Relaxed point defects in SiC (F-43m)

Each is one defect in a periodic cell, named by the atoms that it adds and removes. Nearby atoms may have rearranged, and its site needn't be the most stable one. Unless it was free, the lattice is the bulk crystal's, which may come from another functional.

One C vacancy (C71Si72, charge +2), relaxed in r2SCAN:
143
Lattice="-8.7125 -6.5344 6.5344 -8.7125 -6.5344 -6.5344 8.7125 -6.5344 6.5344" pbc="T T T"
C -9.796 -7.616 -5.434
Si -6.459 -6.608 -4.282
C -9.802 -9.799 -3.268
C -7.635 -7.616 -3.274
C -5.451 -5.433 -3.273
Si -13.058 -10.878 -2.188
Si -10.889 -8.71 -2.181
Si -6.523 -8.723 -2.168
Si -8.712 -6.533 -2.163
Si -4.346 -6.547 -2.168
C -11.978 -9.802 -1.088
C -7.626 -9.798 -1.092
C -3.267 -9.803 -1.088
C -9.802 -7.622 -1.091
C -5.446 -7.622 -1.089
C -3.269 -5.443 -1.092
Si -13.052 -13.067 0.002
Si -10.883 -10.89 0
Si -6.536 -10.891 0
Si -2.194 -10.892 0.002
Si -8.712 -8.711 0.001
Si -4.358 -8.716 0.003
Si 0.001 -8.697 0.001
Si -6.534 -6.534 0.005
Si -2.178 -6.534 0
Si -4.356 -4.356 0
Si -0.001 -4.361 0
Si -2.189 -2.188 -0.013
C -11.977 -11.979 1.089
C -7.623 -11.979 1.089
C -3.27 -11.979 1.089
C -9.799 -9.801 1.088
C -5.448 -9.801 1.089
C -1.083 -9.808 1.078
C -7.624 -7.622 1.089
C -3.265 -7.626 1.087
C 1.089 -7.622 1.089
C -5.442 -5.445 1.089
C -1.093 -5.445 1.089
C -3.265 -3.264 1.091
C 1.089 -3.268 1.089
Si -13.059 -15.256 2.191
Si -10.883 -13.069 2.179
Si -6.536 -13.068 2.178
Si -2.195 -13.067 2.177
Si -13.053 -10.892 2.177
Si -8.712 -10.891 2.178
Si -4.365 -10.89 2.178
Si -10.889 -8.716 2.175
Si -6.536 -8.71 2.177
Si -2.189 -8.702 2.191
Si 2.177 -8.697 2.178
Si -4.356 -6.534 2.178
Si -0.001 -6.529 2.178
Si -2.178 -4.356 2.179
Si 2.179 -4.361 2.178
Si 0.001 -2.193 2.177
Si -0.074 -10.816 2.253
C -9.802 -16.336 3.269
C -11.978 -14.156 3.267
C -7.626 -14.16 3.271
C -3.267 -14.156 3.266
C -9.799 -11.98 3.268
C -5.449 -11.978 3.268
C -1.083 -11.991 3.26
C -11.98 -9.802 3.266
C -7.621 -9.798 3.27
C -3.269 -9.802 3.266
C 1.1 -9.808 3.261
C -9.801 -7.622 3.266
C -5.445 -7.622 3.269
C -1.089 -7.623 3.267
C 3.267 -7.625 3.266
C -3.269 -5.447 3.271
C 1.089 -5.445 3.265
C 3.267 -3.267 3.266
Si -6.524 -15.236 4.345
Si -8.724 -8.723 4.345
Si -6.535 -6.533 4.34
Si -10.889 -15.249 4.359
Si -8.712 -13.067 4.358
Si -4.358 -13.065 4.352
Si -10.889 -10.893 4.352
Si -6.536 -10.891 4.358
Si -2.189 -10.877 4.366
Si 2.177 -10.891 4.372
Si -4.358 -8.71 4.359
Si -0.011 -8.701 4.367
Si 4.354 -8.715 4.354
Si -2.176 -6.531 4.36
Si 2.177 -6.533 4.355
Si 0.001 -4.357 4.354
Si 4.354 -4.359 4.36
C -9.802 -14.159 5.446
C -5.446 -14.157 5.446
C -7.624 -11.979 5.447
C -3.266 -11.981 5.442
C 1.089 -11.979 5.447
C -9.801 -9.801 5.446
C -5.445 -9.799 5.446
C -1.089 -9.802 5.446
C 3.267 -9.802 5.444
C -3.267 -7.622 5.447
C 1.092 -7.626 5.443
C 5.444 -7.622 5.446
C -1.086 -5.444 5.445
C 3.264 -5.446 5.444
C -9.796 -18.503 5.452
C -7.634 -16.342 5.452
C -7.612 -7.616 5.452
C -5.451 -5.457 5.452
Si -6.46 -17.351 6.46
Si -4.346 -15.236 6.522
Si -6.534 -13.063 6.535
Si -2.178 -13.068 6.534
Si -4.356 -10.889 6.534
Si -0.001 -10.89 6.54
Si -6.535 -8.727 6.535
Si -2.176 -8.708 6.538
Si 2.177 -8.714 6.536
Si -8.788 -6.608 6.459
Si 0.001 -6.534 6.535
Si 4.348 -6.535 6.534
C -5.451 -16.342 7.635
C -3.269 -14.16 7.626
C -5.441 -11.979 7.623
C -1.093 -11.979 7.623
C -3.269 -9.798 7.621
C 1.089 -9.803 7.624
C -5.451 -7.616 7.612
C -1.087 -7.623 7.624
C 3.264 -7.623 7.623
Si -4.356 -13.069 8.713
Si -0.001 -13.068 8.707
Si -2.178 -10.89 8.713
Si 2.179 -10.89 8.707
Si 0.001 -8.714 8.712
Si 4.354 -8.708 8.709
C -3.266 -11.978 9.805
C 1.089 -11.979 9.8
C 3.267 -9.802 9.801
Si -2.189 -13.081 10.88
Si 0.001 -10.891 10.876

One interstitial Si atom (C72Si73, charge +4), relaxed in r2SCAN:
145
Lattice="-8.7125 -6.5344 6.5344 -8.7125 -6.5344 -6.5344 8.7125 -6.5344 6.5344" pbc="T T T"
Si -8.731 -8.712 -4.327
Si -6.539 -6.516 -4.327
C -5.447 -9.799 -3.267
C -7.625 -7.625 -3.268
C -5.444 -5.439 -3.263
Si -13.053 -10.86 -2.18
Si -10.892 -8.712 -2.179
Si -6.536 -8.712 -2.179
Si -8.709 -6.533 -2.18
Si -4.361 -6.532 -2.178
C -9.797 -11.972 -1.083
C -14.139 -11.949 -1.069
C -11.974 -9.794 -1.083
C -7.625 -9.799 -1.091
C -3.261 -9.808 -1.098
C -9.81 -7.616 -1.098
C -5.446 -7.624 -1.091
C -3.274 -5.452 -1.084
Si -13.055 -13.051 0.017
Si -0.037 -13.034 0.033
Si -10.892 -10.889 -0.002
Si -6.54 -10.909 -0.031
Si -2.179 -10.889 -0.002
Si -8.732 -8.713 -0.031
Si -4.34 -8.711 -0.031
Si -6.533 -6.516 -0.031
Si -2.18 -6.535 -0.002
Si -4.359 -4.352 -0.005
Si -0.017 -4.374 0.016
Si -2.211 -2.176 0.015
C -9.797 -14.151 1.096
C -14.139 -14.137 1.119
C -11.976 -11.973 1.095
C -7.616 -11.97 1.097
C -3.263 -11.985 1.081
C 1.096 -11.989 1.079
C -9.796 -9.789 1.097
C -5.426 -9.822 1.058
C -1.084 -9.808 1.081
C -7.644 -7.603 1.059
C -3.276 -7.635 1.097
C 1.086 -7.629 1.094
C -5.454 -5.453 1.096
C -1.095 -5.452 1.095
C -3.274 -3.273 1.095
C 1.068 -3.287 1.117
C -1.082 -1.101 1.079
Si -6.535 -8.713 1.966
Si -8.749 -10.925 2.142
Si -4.322 -6.498 2.142
Si -13.052 -15.248 2.208
Si -10.891 -13.069 2.178
Si -6.539 -13.098 2.158
Si -2.179 -13.069 2.178
Si -13.076 -10.884 2.182
Si -4.341 -10.907 2.16
Si 0.001 -10.887 2.181
Si -10.923 -8.713 2.161
Si -2.147 -8.71 2.161
Si 2.177 -8.712 2.185
Si 0.005 -6.54 2.183
Si -2.18 -4.355 2.178
Si 2.18 -4.374 2.207
C -5.427 -12.008 3.245
C -3.238 -9.822 3.246
C -9.831 -7.602 3.247
C -5.446 -16.334 3.268
C -11.974 -14.15 3.274
C -7.624 -14.158 3.268
C -3.261 -14.164 3.259
C -9.794 -11.97 3.279
C -1.084 -11.987 3.26
C -11.981 -9.799 3.268
C -7.59 -9.767 3.301
C 1.089 -9.804 3.264
C -5.48 -7.657 3.3
C -1.09 -7.625 3.269
C 3.265 -7.62 3.264
C -3.276 -5.454 3.278
C 1.086 -5.45 3.272
C -1.097 -3.274 3.274
Si -8.73 -17.395 4.355
Si -10.891 -15.247 4.355
Si -6.535 -15.246 4.355
Si -8.731 -13.098 4.355
Si -4.34 -13.098 4.356
Si -6.535 -11.101 4.356
Si -10.923 -10.907 4.353
Si -2.147 -10.908 4.358
Si 2.178 -10.883 4.355
Si -8.923 -8.712 4.356
Si -6.535 -8.713 4.355
Si -4.147 -8.712 4.355
Si 0.009 -8.712 4.355
Si 4.346 -8.711 4.355
Si -2.148 -6.517 4.354
Si 2.177 -6.541 4.355
Si -6.535 -6.324 4.355
Si 0.002 -4.357 4.356
Si 4.351 -4.357 4.354
C -7.625 -16.335 5.442
C -5.446 -14.158 5.443
C -3.276 -11.971 5.432
C 1.087 -11.974 5.438
C -5.48 -9.768 5.411
C -1.089 -9.799 5.443
C 3.265 -9.803 5.446
C -7.59 -7.657 5.41
C 1.089 -7.62 5.446
C 5.444 -7.624 5.443
C 3.268 -5.45 5.439
C -9.81 -14.165 5.451
C -7.644 -12.009 5.466
C -9.832 -9.822 5.465
C -3.241 -7.602 5.465
Si -8.71 -15.247 6.534
Si -4.361 -15.246 6.535
Si -2.18 -13.069 6.533
Si 0.005 -10.885 6.528
Si -2.148 -8.713 6.55
Si 2.177 -8.712 6.525
Si 0.001 -6.538 6.53
Si 4.349 -6.538 6.528
Si -6.539 -17.394 6.552
Si -6.531 -13.099 6.553
Si -4.321 -10.925 6.569
Si -6.535 -8.712 6.744
C -5.445 -16.33 7.628
C -3.274 -14.151 7.615
C -5.455 -11.97 7.614
C -1.094 -11.973 7.615
C -3.276 -9.789 7.614
C 1.087 -9.795 7.616
C 3.268 -7.628 7.617
Si -4.359 -13.072 8.716
Si -0.017 -13.051 8.694
Si -2.179 -10.889 8.712
Si 2.181 -10.859 8.692
Si 0.003 -8.711 8.71
Si 4.352 -8.712 8.71
C -3.274 -11.971 9.794
C 1.07 -11.95 9.779
C -1.097 -9.793 9.793
Si -2.211 -13.051 10.891
C -1.082 -11.988 11.966
